Relaxed structures from a DFT study of an adlayer of Cp on Mo(111)

They can include metastable forms and reference structures, such as a clean host or a free molecule. Learned potentials proposed many of the starting structures, and made any amorphous part.

A slab (C35H35Mo108), relaxed in rev-vdW-DF2 with the first 54 atoms held:
178
Lattice="13.3588 0 0 -6.6794 11.5691 0 0 0 27.5" pbc="T T F"
Mo 0 2.571 6
Mo 4.453 2.571 6
Mo 8.906 2.571 6
Mo -2.226 6.427 6
Mo 2.227 6.427 6
Mo 6.679 6.427 6
Mo -4.453 10.284 6
Mo 0 10.284 6
Mo 4.453 10.284 6
Mo 2.227 1.286 6.909
Mo 6.679 1.286 6.909
Mo 11.132 1.286 6.909
Mo 0 5.142 6.909
Mo 4.453 5.142 6.909
Mo 8.906 5.142 6.909
Mo -2.226 8.998 6.909
Mo 2.226 8.998 6.909
Mo 6.679 8.998 6.909
Mo 0 0 7.818
Mo 4.453 0 7.818
Mo 8.906 0 7.818
Mo -2.227 3.856 7.818
Mo 2.226 3.856 7.818
Mo 6.679 3.856 7.818
Mo -4.453 7.713 7.818
Mo 0 7.713 7.818
Mo 4.453 7.713 7.818
Mo 0 2.571 8.727
Mo 4.453 2.571 8.727
Mo 8.906 2.571 8.727
Mo -2.226 6.427 8.727
Mo 2.227 6.427 8.727
Mo 6.679 6.427 8.727
Mo -4.453 10.284 8.727
Mo 0 10.284 8.727
Mo 4.453 10.284 8.727
Mo 2.227 1.286 9.636
Mo 6.679 1.286 9.636
Mo 11.132 1.286 9.636
Mo 0 5.142 9.636
Mo 4.453 5.142 9.636
Mo 8.906 5.142 9.636
Mo -2.226 8.998 9.636
Mo 2.226 8.998 9.636
Mo 6.679 8.998 9.636
Mo 0 0 10.545
Mo 4.453 0 10.545
Mo 8.906 0 10.545
Mo -2.227 3.856 10.545
Mo 2.226 3.856 10.545
Mo 6.679 3.856 10.545
Mo -4.453 7.713 10.545
Mo 0 7.713 10.545
Mo 4.453 7.713 10.545
Mo -0.001 10.287 11.445
Mo -0.005 2.573 11.471
Mo 4.449 2.578 11.493
Mo 8.904 2.567 11.489
Mo -2.244 6.421 11.459
Mo 2.233 6.424 11.462
Mo 6.673 6.428 11.473
Mo -4.454 10.296 11.469
Mo 4.469 10.276 11.463
Mo 0.002 5.145 12.317
Mo -2.234 8.992 12.312
Mo 2.237 8.986 12.346
Mo 2.249 1.305 12.415
Mo 6.68 1.3 12.394
Mo 11.135 1.284 12.392
Mo 4.446 5.119 12.408
Mo 8.909 5.144 12.393
Mo 6.695 9.001 12.392
Mo 2.248 11.538 13.227
Mo 0.02 0.013 13.285
Mo 4.461 0.004 13.275
Mo 2.199 3.87 13.287
Mo 6.669 3.861 13.265
Mo 11.117 3.852 13.301
Mo -4.466 7.741 13.281
Mo -0.025 7.711 13.255
Mo 4.458 7.7 13.311
Mo 2.228 6.448 14.144
Mo -0.009 10.253 14.091
Mo -0.032 2.584 14.181
Mo -2.221 6.445 14.161
Mo 6.641 6.424 14.198
Mo -4.427 10.322 14.199
Mo 4.496 10.258 14.163
Mo 8.91 2.571 14.285
Mo 4.485 2.591 14.37
Mo -0.052 5.218 15.033
Mo 2.183 8.945 15.015
Mo -2.237 8.973 15.025
Mo 6.747 1.161 15.08
Mo 11.182 1.234 15.091
Mo 2.204 1.28 15.117
Mo 4.39 5.23 15.139
Mo 8.957 5.25 15.063
Mo 6.698 9.024 15.06
Mo 2.229 11.318 15.746
Mo -2.216 3.926 15.828
Mo 6.777 3.872 15.765
Mo 2.082 3.986 15.841
Mo -4.417 7.741 15.816
Mo 0.023 0.044 15.916
Mo 0.017 7.744 15.897
Mo -2.058 11.489 15.891
Mo 4.443 7.818 16.008
C 3.991 1.967 16.633
C 8.215 2.302 16.645
C 9.744 2.305 16.682
C 4.719 3.313 16.654
H 6.331 5.401 17.109
H 5.72 3.137 17.215
H 7.907 3.256 17.195
C 0.488 5.697 17.208
C -1.551 9.428 17.159
C 10.11 1.018 17.329
H 4.661 1.259 17.266
C 2.701 2.197 17.334
H 10.074 3.219 17.331
H 1.549 5.382 17.318
H 7.591 7.368 17.321
C -2.811 8.62 17.324
C 7.772 1.093 17.373
H 0.197 2.015 17.352
C 3.848 4.227 17.42
C -0.65 4.733 17.4
H -0.547 8.974 17.405
H -0.388 3.683 17.595
C 7.311 5.252 17.647
H -2.687 7.549 17.555
H 4.533 10.461 17.575
C 8.132 6.458 17.705
H -5.421 11.087 17.705
H 11.071 0.891 17.826
H 2.155 1.392 17.822
H 2.212 9.084 17.813
C 4.428 9.406 17.786
C 8.923 0.385 17.854
H 6.809 1.044 17.877
C 2.724 3.497 17.93
H 4.245 5.097 17.924
C 3.216 8.67 17.88
C 0.184 6.873 18.031
C 5.504 8.518 18.033
C -1.721 10.655 17.96
C -0.078 1.307 18.139
H 6.541 8.813 18.119
C 3.551 7.324 18.2
C -3.668 9.432 18.176
C -6.292 11.515 18.244
C 4.961 7.234 18.31
C -1.542 5.372 18.361
H 2.844 6.527 18.4
H 0.962 7.493 18.485
H -4.658 9.14 18.524
C -3.042 10.607 18.532
H -0.877 11.115 18.477
H 2.24 11.199 18.642
H 2.069 3.81 18.745
H 5.533 6.379 18.655
C -1.049 6.604 18.723
H -2.452 4.924 18.761
C 7.468 4.574 18.887
C 8.747 6.461 18.993
H 6.985 3.639 19.178
H -3.468 11.37 19.184
C -0.805 1.607 19.302
H -3.963 7.234 19.397
H -1.292 2.557 19.523
H -1.499 7.278 19.452
C 6.637 11.028 19.514
C 8.377 5.298 19.679
H 6.836 10.042 19.928
C 12.584 0.469 20.145
H 8.725 5.008 20.671
H 12.103 0.388 21.119

A slab (C35H35Mo108), relaxed in rev-vdW-DF2 with the first 54 atoms held:
178
Lattice="13.3588 0 0 -6.6794 11.5691 0 0 0 27.5" pbc="T T F"
Mo 0 2.571 6
Mo 4.453 2.571 6
Mo 8.906 2.571 6
Mo -2.226 6.427 6
Mo 2.227 6.427 6
Mo 6.679 6.427 6
Mo -4.453 10.284 6
Mo 0 10.284 6
Mo 4.453 10.284 6
Mo 2.227 1.286 6.909
Mo 6.679 1.286 6.909
Mo 11.132 1.286 6.909
Mo 0 5.142 6.909
Mo 4.453 5.142 6.909
Mo 8.906 5.142 6.909
Mo -2.226 8.998 6.909
Mo 2.226 8.998 6.909
Mo 6.679 8.998 6.909
Mo 0 0 7.818
Mo 4.453 0 7.818
Mo 8.906 0 7.818
Mo -2.227 3.856 7.818
Mo 2.226 3.856 7.818
Mo 6.679 3.856 7.818
Mo -4.453 7.713 7.818
Mo 0 7.713 7.818
Mo 4.453 7.713 7.818
Mo 0 2.571 8.727
Mo 4.453 2.571 8.727
Mo 8.906 2.571 8.727
Mo -2.226 6.427 8.727
Mo 2.227 6.427 8.727
Mo 6.679 6.427 8.727
Mo -4.453 10.284 8.727
Mo 0 10.284 8.727
Mo 4.453 10.284 8.727
Mo 2.227 1.286 9.636
Mo 6.679 1.286 9.636
Mo 11.132 1.286 9.636
Mo 0 5.142 9.636
Mo 4.453 5.142 9.636
Mo 8.906 5.142 9.636
Mo -2.226 8.998 9.636
Mo 2.226 8.998 9.636
Mo 6.679 8.998 9.636
Mo 0 0 10.545
Mo 4.453 0 10.545
Mo 8.906 0 10.545
Mo -2.227 3.856 10.545
Mo 2.226 3.856 10.545
Mo 6.679 3.856 10.545
Mo -4.453 7.713 10.545
Mo 0 7.713 10.545
Mo 4.453 7.713 10.545
Mo -0.01 2.576 11.467
Mo 4.456 2.571 11.473
Mo 8.898 2.567 11.493
Mo -2.239 6.425 11.459
Mo 2.234 6.42 11.463
Mo 6.68 6.423 11.475
Mo -4.452 10.296 11.464
Mo -0.004 10.296 11.458
Mo 4.467 10.28 11.472
Mo -2.224 9.007 12.324
Mo 2.217 1.289 12.385
Mo 6.694 1.29 12.409
Mo 11.129 1.287 12.396
Mo 4.452 5.142 12.393
Mo 8.898 5.127 12.392
Mo -0.005 5.151 12.351
Mo 2.243 8.991 12.351
Mo 6.694 8.997 12.383
Mo -0.002 7.73 13.245
Mo 2.225 11.554 13.248
Mo 0.033 0.026 13.294
Mo 11.104 3.848 13.292
Mo 2.207 3.853 13.258
Mo 6.674 3.855 13.307
Mo -4.444 7.742 13.266
Mo 4.473 7.672 13.319
Mo -2.231 11.567 13.312
Mo 4.45 2.58 14.146
Mo -2.228 6.432 14.144
Mo 0.013 10.259 14.144
Mo -0.049 2.561 14.204
Mo 2.242 6.436 14.179
Mo 6.652 6.418 14.191
Mo -4.434 10.326 14.166
Mo 4.52 10.254 14.18
Mo 8.899 2.548 14.346
Mo -0.063 5.242 15.009
Mo 2.256 8.95 15.002
Mo -2.174 9.004 15.046
Mo 6.712 9.016 15.048
Mo 11.196 1.214 15.095
Mo 8.907 5.243 15.085
Mo 6.616 1.226 15.166
Mo 2.261 1.329 15.189
Mo 4.417 5.109 15.188
Mo 2.054 3.934 15.701
Mo 2.312 11.335 15.738
Mo 6.703 3.903 15.818
Mo 11.088 3.922 15.814
Mo -4.434 7.75 15.762
Mo -0.013 7.804 15.809
Mo 4.505 0.01 15.885
Mo -6.595 11.516 15.922
Mo 4.435 7.732 15.987
C 8.125 2.197 16.719
C 9.652 2.35 16.67
H 0.616 6.093 17.23
C 10.202 1.119 17.302
C 3.58 1.429 17.341
C 5 1.899 17.278
C 2.717 2.625 17.329
H 7.696 3.071 17.302
H 9.893 3.322 17.257
C 5.015 3.406 17.295
C 3.583 3.847 17.295
H 6.537 5.381 17.279
H 7.613 7.47 17.315
C -1.854 8.293 17.285
C 7.89 0.919 17.445
H -2.053 5.586 17.433
C -2.533 9.615 17.364
H -4.866 11.14 17.384
H -2.437 7.386 17.461
C 7.598 5.323 17.639
C 8.281 6.616 17.638
H -3.603 9.648 17.601
H 11.206 1.063 17.723
C -1.261 4.855 17.686
C 0.154 5.212 17.7
H 2.204 9.122 17.67
H 0.034 1.597 17.796
C 3.142 8.573 17.774
C 9.123 0.364 17.875
H 6.955 0.6 17.875
H 2.412 6.469 17.939
C 4.451 9.125 17.918
H 4.727 10.175 17.872
H 1.869 2.6 18.021
H 3.337 4.628 18.018
C 3.242 7.162 17.957
C -0.552 8.45 17.951
C -1.603 10.514 18.047
H 3.298 0.734 18.144
H 5.637 1.509 18.072
C -5.715 11.115 18.087
H 5.515 3.774 18.211
C 4.602 6.843 18.214
C 5.342 8.058 18.192
C 0.029 0.619 18.296
H -0.007 7.637 18.439
C -0.436 9.79 18.361
H 4.995 5.872 18.496
H 6.381 8.182 18.463
H 2.562 11.135 18.609
H -1.895 11.371 18.648
C -1.446 3.941 18.776
C 0.747 4.547 18.79
C 7.994 4.664 18.839
C 9.044 6.691 18.844
H 0.399 10.18 18.944
H 10.958 3.517 19.083
H 1.778 4.638 19.12
H 7.66 3.684 19.185
H -3.722 7.54 19.182
C -5.834 10.219 19.179
H -5.252 9.311 19.325
C -0.225 3.749 19.422
C 12.696 0.335 19.499
C 8.9 5.484 19.535
H 11.916 0.951 19.945
C 6.53 10.709 20.039
H -0.044 3.097 20.275
H 9.401 5.227 20.468
H 6.182 10.222 20.949

A slab (C35H35Mo108), relaxed in rev-vdW-DF2 with the first 54 atoms held:
178
Lattice="13.3588 0 0 -6.6794 11.5691 0 0 0 27.5" pbc="T T F"
Mo 0 2.571 6
Mo 4.453 2.571 6
Mo 8.906 2.571 6
Mo -2.226 6.427 6
Mo 2.227 6.427 6
Mo 6.679 6.427 6
Mo -4.453 10.284 6
Mo 0 10.284 6
Mo 4.453 10.284 6
Mo 2.227 1.286 6.909
Mo 6.679 1.286 6.909
Mo 11.132 1.286 6.909
Mo 0 5.142 6.909
Mo 4.453 5.142 6.909
Mo 8.906 5.142 6.909
Mo -2.226 8.998 6.909
Mo 2.226 8.998 6.909
Mo 6.679 8.998 6.909
Mo 0 0 7.818
Mo 4.453 0 7.818
Mo 8.906 0 7.818
Mo -2.227 3.856 7.818
Mo 2.226 3.856 7.818
Mo 6.679 3.856 7.818
Mo -4.453 7.713 7.818
Mo 0 7.713 7.818
Mo 4.453 7.713 7.818
Mo 0 2.571 8.727
Mo 4.453 2.571 8.727
Mo 8.906 2.571 8.727
Mo -2.226 6.427 8.727
Mo 2.227 6.427 8.727
Mo 6.679 6.427 8.727
Mo -4.453 10.284 8.727
Mo 0 10.284 8.727
Mo 4.453 10.284 8.727
Mo 2.227 1.286 9.636
Mo 6.679 1.286 9.636
Mo 11.132 1.286 9.636
Mo 0 5.142 9.636
Mo 4.453 5.142 9.636
Mo 8.906 5.142 9.636
Mo -2.226 8.998 9.636
Mo 2.226 8.998 9.636
Mo 6.679 8.998 9.636
Mo 0 0 10.545
Mo 4.453 0 10.545
Mo 8.906 0 10.545
Mo -2.227 3.856 10.545
Mo 2.226 3.856 10.545
Mo 6.679 3.856 10.545
Mo -4.453 7.713 10.545
Mo 0 7.713 10.545
Mo 4.453 7.713 10.545
Mo 0.001 2.581 11.448
Mo 4.45 2.549 11.471
Mo 8.898 2.576 11.456
Mo -2.235 6.445 11.472
Mo 2.242 6.421 11.456
Mo 6.691 6.433 11.503
Mo -4.459 10.284 11.507
Mo -0.007 10.283 11.472
Mo 4.448 10.281 11.456
Mo 6.689 1.272 12.35
Mo 11.124 1.289 12.312
Mo 2.222 8.997 12.322
Mo 2.228 1.261 12.397
Mo 4.483 5.132 12.395
Mo -0.001 5.159 12.359
Mo 8.9 5.157 12.406
Mo -2.225 9.008 12.388
Mo 6.691 8.994 12.415
Mo 13.316 0.037 13.242
Mo 8.909 0.013 13.299
Mo 2.243 3.839 13.257
Mo 6.679 3.827 13.26
Mo 11.115 3.868 13.269
Mo -4.436 7.737 13.327
Mo 0.029 7.714 13.273
Mo 4.452 7.709 13.265
Mo -2.231 11.536 13.345
Mo -0.006 2.616 14.123
Mo 2.29 6.398 14.129
Mo 4.41 10.281 14.148
Mo 4.434 2.524 14.185
Mo 8.904 2.568 14.154
Mo -2.226 6.46 14.209
Mo 0.006 10.261 14.188
Mo -4.439 10.279 14.332
Mo 6.702 6.436 14.364
Mo 0.023 5.132 14.985
Mo 6.733 1.227 15.085
Mo 11.079 1.346 15.064
Mo 2.186 1.356 15.097
Mo 4.411 5.065 15.095
Mo 8.961 5.116 15.107
Mo 2.236 9.06 15.057
Mo 6.612 9.086 15.054
Mo -2.064 8.932 15.203
Mo 13.188 0.166 15.764
Mo 6.682 3.676 15.772
Mo -2.253 3.909 15.819
Mo 0.13 7.535 15.82
Mo 4.431 7.714 15.826
Mo 4.494 0.029 15.882
Mo 2.175 3.87 15.895
Mo -4.354 7.792 15.874
Mo 2.281 11.536 15.878
C 5.95 6.23 16.661
C 7.48 6.22 16.66
C -5.204 9.825 16.666
C -4.345 11.116 16.697
C 2.379 8.083 17.144
H 6.785 1.632 17.158
H 5.648 7.185 17.242
H 1.585 7.293 17.213
C 11.467 2.054 17.338
H 7.822 7.151 17.269
H -4.673 9.019 17.285
H -3.398 10.902 17.301
C 1.483 0.551 17.407
C 10.647 0.825 17.374
H 4.251 2.525 17.418
C 5.536 4.984 17.356
C 7.869 4.971 17.356
C 6.92 10.136 17.437
C 5.9 0.982 17.468
H -0.815 2.043 17.512
C -1.231 8.529 17.452
C 2.113 9.509 17.512
H 2.244 5.463 17.629
C -2.708 8.452 17.574
H 1.069 9.808 17.59
H 4.432 11.433 17.604
H -0.24 4.562 17.692
H -0.784 9.497 17.682
H 4.549 4.837 17.788
H 8.86 4.853 17.784
H 1.87 1.468 17.853
C 4.639 1.608 17.852
C 10.67 3.114 17.946
C 6.697 4.325 17.881
C 3.539 7.659 17.937
H 6.263 9.375 17.858
C 9.377 1.207 17.984
C -0.699 7.303 18.039
C -6.338 11.453 17.956
C 1.956 4.519 18.117
H -3.128 9.33 18.08
H 3.692 6.624 18.249
C -2.994 7.16 18.202
C 9.427 2.552 18.326
C 0.577 4.129 18.266
H 8.606 0.543 18.371
H -2.253 3.98 18.447
C -1.8 6.513 18.47
C -0.536 11.555 18.493
H 6.666 3.529 18.625
H -3.952 6.874 18.635
H 0.257 7.234 18.562
C 3.045 9.806 18.587
H 0.352 10.945 18.603
H 13.038 0.314 18.705
C 3.889 8.746 18.806
H 8.654 3.064 18.893
C 4.181 0.996 19.035
H -1.685 5.608 19.063
C 2.669 3.932 19.22
H 3.077 10.727 19.162
C 0.478 3.287 19.378
H 3.73 4.036 19.44
C -1.585 11.564 19.413
H 3.269 1.255 19.563
H 4.679 8.708 19.557
H -0.435 2.831 19.76
C 1.764 3.184 19.97
H -1.679 10.897 20.269
H 2.001 2.617 20.87

A slab (C35H35Mo108), relaxed in rev-vdW-DF2 with the first 54 atoms held:
178
Lattice="13.3588 0 0 -6.6794 11.5691 0 0 0 27.5" pbc="T T F"
Mo 0 2.571 6
Mo 4.453 2.571 6
Mo 8.906 2.571 6
Mo -2.226 6.427 6
Mo 2.227 6.427 6
Mo 6.679 6.427 6
Mo -4.453 10.284 6
Mo 0 10.284 6
Mo 4.453 10.284 6
Mo 2.227 1.286 6.909
Mo 6.679 1.286 6.909
Mo 11.132 1.286 6.909
Mo 0 5.142 6.909
Mo 4.453 5.142 6.909
Mo 8.906 5.142 6.909
Mo -2.226 8.998 6.909
Mo 2.226 8.998 6.909
Mo 6.679 8.998 6.909
Mo 0 0 7.818
Mo 4.453 0 7.818
Mo 8.906 0 7.818
Mo -2.227 3.856 7.818
Mo 2.226 3.856 7.818
Mo 6.679 3.856 7.818
Mo -4.453 7.713 7.818
Mo 0 7.713 7.818
Mo 4.453 7.713 7.818
Mo 0 2.571 8.727
Mo 4.453 2.571 8.727
Mo 8.906 2.571 8.727
Mo -2.226 6.427 8.727
Mo 2.227 6.427 8.727
Mo 6.679 6.427 8.727
Mo -4.453 10.284 8.727
Mo 0 10.284 8.727
Mo 4.453 10.284 8.727
Mo 2.227 1.286 9.636
Mo 6.679 1.286 9.636
Mo 11.132 1.286 9.636
Mo 0 5.142 9.636
Mo 4.453 5.142 9.636
Mo 8.906 5.142 9.636
Mo -2.226 8.998 9.636
Mo 2.226 8.998 9.636
Mo 6.679 8.998 9.636
Mo 0 0 10.545
Mo 4.453 0 10.545
Mo 8.906 0 10.545
Mo -2.227 3.856 10.545
Mo 2.226 3.856 10.545
Mo 6.679 3.856 10.545
Mo -4.453 7.713 10.545
Mo 0 7.713 10.545
Mo 4.453 7.713 10.545
Mo -0.007 2.571 11.472
Mo 4.445 2.57 11.489
Mo 8.91 2.562 11.456
Mo -2.238 6.436 11.459
Mo 2.222 6.427 11.457
Mo 6.683 6.431 11.467
Mo -4.46 10.286 11.478
Mo 0.01 10.29 11.466
Mo 4.466 10.274 11.491
Mo -0.009 5.144 12.318
Mo 8.913 5.144 12.319
Mo -2.229 9.004 12.334
Mo 2.246 1.284 12.407
Mo 6.664 1.281 12.37
Mo 11.144 1.266 12.378
Mo 4.454 5.109 12.377
Mo 2.245 9.001 12.389
Mo 6.683 9.001 12.412
Mo 0.016 0.001 13.299
Mo 2.2 3.866 13.285
Mo 6.689 3.861 13.263
Mo 11.103 3.873 13.286
Mo -0.013 7.734 13.273
Mo 4.458 7.688 13.25
Mo 8.888 7.73 13.314
Mo -2.228 11.548 13.275
Mo 2.257 11.54 13.28
Mo 8.904 2.551 14.128
Mo 2.191 6.436 14.102
Mo -2.23 6.458 14.145
Mo -0.006 2.579 14.17
Mo 6.699 6.364 14.175
Mo -4.471 10.335 14.246
Mo 0.046 10.283 14.159
Mo 4.449 2.543 14.328
Mo 4.465 10.276 14.304
Mo 6.746 1.272 14.993
Mo 11.105 1.356 15.029
Mo -0.099 5.18 15.036
Mo -2.26 8.97 15.049
Mo 2.241 1.319 15.131
Mo 4.459 5.106 15.104
Mo 8.93 5.192 15.054
Mo 2.188 8.969 15.143
Mo 6.71 8.973 15.117
Mo -2.218 3.841 15.805
Mo 4.448 7.454 15.758
Mo -4.409 7.711 15.842
Mo -0.058 0.101 15.897
Mo 8.974 0.11 15.923
Mo 6.831 3.754 15.861
Mo 2.065 4.024 15.85
Mo 0.045 7.742 15.915
Mo -2.057 11.502 15.869
C 3.98 1.993 16.637
C 4.747 3.325 16.654
C 3.666 9.987 16.733
C 5.199 10 16.67
C -1.506 9.48 17.121
C 8.789 4.342 17.224
C 0.534 5.662 17.165
H 4.629 1.267 17.264
H 5.701 3.094 17.263
H 1.619 5.399 17.268
C 5.644 8.739 17.318
H -0.472 9.06 17.335
H 5.487 10.914 17.288
C 2.708 2.259 17.353
H 9.623 3.609 17.386
C 3.881 4.281 17.398
C -0.569 4.668 17.44
C 9.034 5.816 17.37
C -2.7 8.588 17.369
C 3.305 8.714 17.401
H 3.347 10.882 17.384
H 7.367 0.906 17.579
H 0.291 1.986 17.575
H -0.295 3.614 17.575
H -2.417 7.559 17.614
H -3.306 6.076 17.665
H 6.634 8.647 17.758
H 2.178 1.474 17.881
C 2.756 3.568 17.926
H 4.285 5.167 17.886
C 4.5 8.049 17.855
H 2.367 8.61 17.934
C -1.703 10.69 17.945
H -4.918 11.272 17.937
C 7.565 4.039 17.977
C 0.267 6.835 18.017
C -0.044 1.069 18.056
C 8.181 0.456 18.181
C 7.93 6.311 18.18
H 1.085 7.421 18.447
C -3.499 9.3 18.361
H -0.861 11.239 18.373
C -5.893 11.502 18.352
H 7.415 3.094 18.504
C -1.365 5.269 18.502
C 7.063 5.288 18.491
H 0.776 9.897 18.457
H 4.535 7.281 18.63
H 7.844 7.323 18.567
H 2.123 3.901 18.749
C -2.923 10.505 18.681
C -0.89 6.519 18.822
H -4.407 8.915 18.82
C 12.151 0.964 18.876
H 11.322 1.664 18.88
C 1.308 10.753 18.858
H 9.212 2.311 18.984
H -2.192 4.765 19.003
C 8.905 1.281 19.135
H 6.174 5.379 19.115
C 6.806 10.745 19.339
H -3.306 11.215 19.414
H -1.293 7.175 19.595
C 5.586 11.379 19.661
H 7.168 9.82 19.786
C 1.92 10.803 20.097
C 9.152 0.54 20.274
H 4.844 11.015 20.366
H 1.96 9.99 20.822
H 9.689 0.891 21.155

A slab (C40H40Mo108), relaxed in rev-vdW-DF2 with the first 54 atoms held:
188
Lattice="13.3588 0 0 -6.6794 11.5691 0 0 0 27.5" pbc="T T F"
Mo 0 2.571 6
Mo 4.453 2.571 6
Mo 8.906 2.571 6
Mo -2.226 6.427 6
Mo 2.227 6.427 6
Mo 6.679 6.427 6
Mo -4.453 10.284 6
Mo 0 10.284 6
Mo 4.453 10.284 6
Mo 2.227 1.286 6.909
Mo 6.679 1.286 6.909
Mo 11.132 1.286 6.909
Mo 0 5.142 6.909
Mo 4.453 5.142 6.909
Mo 8.906 5.142 6.909
Mo -2.226 8.998 6.909
Mo 2.226 8.998 6.909
Mo 6.679 8.998 6.909
Mo 0 0 7.818
Mo 4.453 0 7.818
Mo 8.906 0 7.818
Mo -2.227 3.856 7.818
Mo 2.226 3.856 7.818
Mo 6.679 3.856 7.818
Mo -4.453 7.713 7.818
Mo 0 7.713 7.818
Mo 4.453 7.713 7.818
Mo 0 2.571 8.727
Mo 4.453 2.571 8.727
Mo 8.906 2.571 8.727
Mo -2.226 6.427 8.727
Mo 2.227 6.427 8.727
Mo 6.679 6.427 8.727
Mo -4.453 10.284 8.727
Mo 0 10.284 8.727
Mo 4.453 10.284 8.727
Mo 2.227 1.286 9.636
Mo 6.679 1.286 9.636
Mo 11.132 1.286 9.636
Mo 0 5.142 9.636
Mo 4.453 5.142 9.636
Mo 8.906 5.142 9.636
Mo -2.226 8.998 9.636
Mo 2.226 8.998 9.636
Mo 6.679 8.998 9.636
Mo 0 0 10.545
Mo 4.453 0 10.545
Mo 8.906 0 10.545
Mo -2.227 3.856 10.545
Mo 2.226 3.856 10.545
Mo 6.679 3.856 10.545
Mo -4.453 7.713 10.545
Mo 0 7.713 10.545
Mo 4.453 7.713 10.545
Mo 8.912 2.588 11.437
Mo 0.007 2.562 11.468
Mo 4.439 2.573 11.465
Mo -2.231 6.431 11.462
Mo 2.227 6.43 11.463
Mo 6.682 6.44 11.487
Mo -4.463 10.278 11.483
Mo -0.008 10.282 11.451
Mo 4.461 10.275 11.488
Mo 6.671 1.286 12.309
Mo -2.221 9.004 12.35
Mo 2.223 1.277 12.397
Mo 11.156 1.27 12.389
Mo 0.011 5.137 12.375
Mo 4.44 5.145 12.392
Mo 8.905 5.173 12.397
Mo 2.236 8.999 12.378
Mo 6.677 8.985 12.44
Mo 8.899 0.018 13.183
Mo 6.656 3.866 13.215
Mo -0.004 7.723 13.249
Mo -2.203 3.852 13.251
Mo 2.214 3.862 13.269
Mo -4.435 7.734 13.335
Mo 4.448 7.691 13.28
Mo -2.243 11.544 13.301
Mo 6.68 11.561 13.299
Mo 8.947 2.605 14.108
Mo -0.024 10.296 14.148
Mo 0.003 2.552 14.224
Mo 4.415 2.556 14.173
Mo -2.194 6.437 14.163
Mo 2.24 6.427 14.192
Mo -4.421 10.28 14.245
Mo 4.45 10.288 14.317
Mo 6.679 6.426 14.351
Mo 6.645 1.252 14.965
Mo -0.006 5.136 15.03
Mo 8.976 5.11 15.028
Mo 2.245 1.3 15.056
Mo 11.159 1.353 15.096
Mo -2.16 9.014 15.087
Mo 2.136 9.015 15.052
Mo 6.72 9.016 15.088
Mo 4.318 5.039 15.191
Mo 6.694 3.804 15.611
Mo 8.778 0.183 15.663
Mo 4.376 7.683 15.85
Mo -2.267 3.926 15.894
Mo 2.169 3.886 15.942
Mo -4.17 7.693 15.927
Mo 0.121 7.693 15.868
Mo -6.636 11.502 15.921
Mo 4.5 0.107 15.979
C 3.723 9.782 16.615
C 4.571 11.065 16.65
C 6.985 5.818 16.708
C 6.444 7.257 16.81
H 6.971 1.605 17.138
H 7.16 8.076 17.063
C 5.798 4.971 17.156
H -1.823 6.277 17.248
H -1.763 9.04 17.216
C 10.407 0.507 17.312
H 7.876 5.657 17.325
H 4.277 9.006 17.258
C 2.438 10.141 17.276
H 5.486 10.807 17.29
C 6.014 1.08 17.387
H 4.514 2.743 17.404
H 8.867 2.68 17.36
C -2.648 8.38 17.394
C 4.709 5.909 17.509
C -2.607 6.954 17.568
C 4.765 1.724 17.668
H 2.17 2.533 17.651
H 11.601 2.914 17.731
H 2.494 6.538 17.74
C 5.283 7.218 17.706
H 1.759 9.399 17.682
H 10.819 1.365 17.82
H -0.072 6.512 17.82
H -4.986 11.421 17.794
C 2.524 11.466 17.798
H 0.022 4.138 17.928
H 0.039 10.565 17.911
C -0.743 11.314 17.912
H 5.98 4.216 17.95
C -3.867 8.835 18.021
C 0.493 7.424 18.102
H -4.182 9.862 18.11
C 9.384 3.192 18.169
C 2.194 3.532 18.164
C 10.8 3.568 18.164
H 3.929 5.534 18.17
C -6.001 11.417 18.198
C 3.936 0.796 18.337
C -3.75 6.564 18.279
C 1.913 7.239 18.322
H 8.546 0.341 18.546
H 0.293 2.049 18.479
C 0.945 4.201 18.502
C -2.01 11.166 18.504
H 9.354 5.549 18.555
C 8.861 7.712 18.592
H 5.144 7.85 18.585
C 0.009 1.023 18.676
H 7 9.256 18.746
H 2.959 1.002 18.763
C 6.726 10.295 18.858
H -2.345 10.3 19.06
H 7.937 7.699 19.164
C 0.028 8.269 19.183
C 3.076 3.752 19.29
H 4.081 3.357 19.411
C 8.849 3.53 19.406
C 2.294 7.998 19.416
H -1.007 8.528 19.39
C -2.286 4.074 19.487
C 12.37 0.625 19.575
H 7.807 3.404 19.704
C 1.122 4.859 19.71
C 5.71 10.783 19.681
H 3.3 8.089 19.827
H -1.308 4.364 19.855
C 1.127 8.635 19.947
H 11.701 1.301 20.108
C 9.898 4.054 20.224
C 2.428 4.571 20.197
H 0.404 5.514 20.202
H 5.038 10.18 20.292
H 1.105 9.292 20.816
H 2.855 4.959 21.121
H 9.789 4.396 21.252
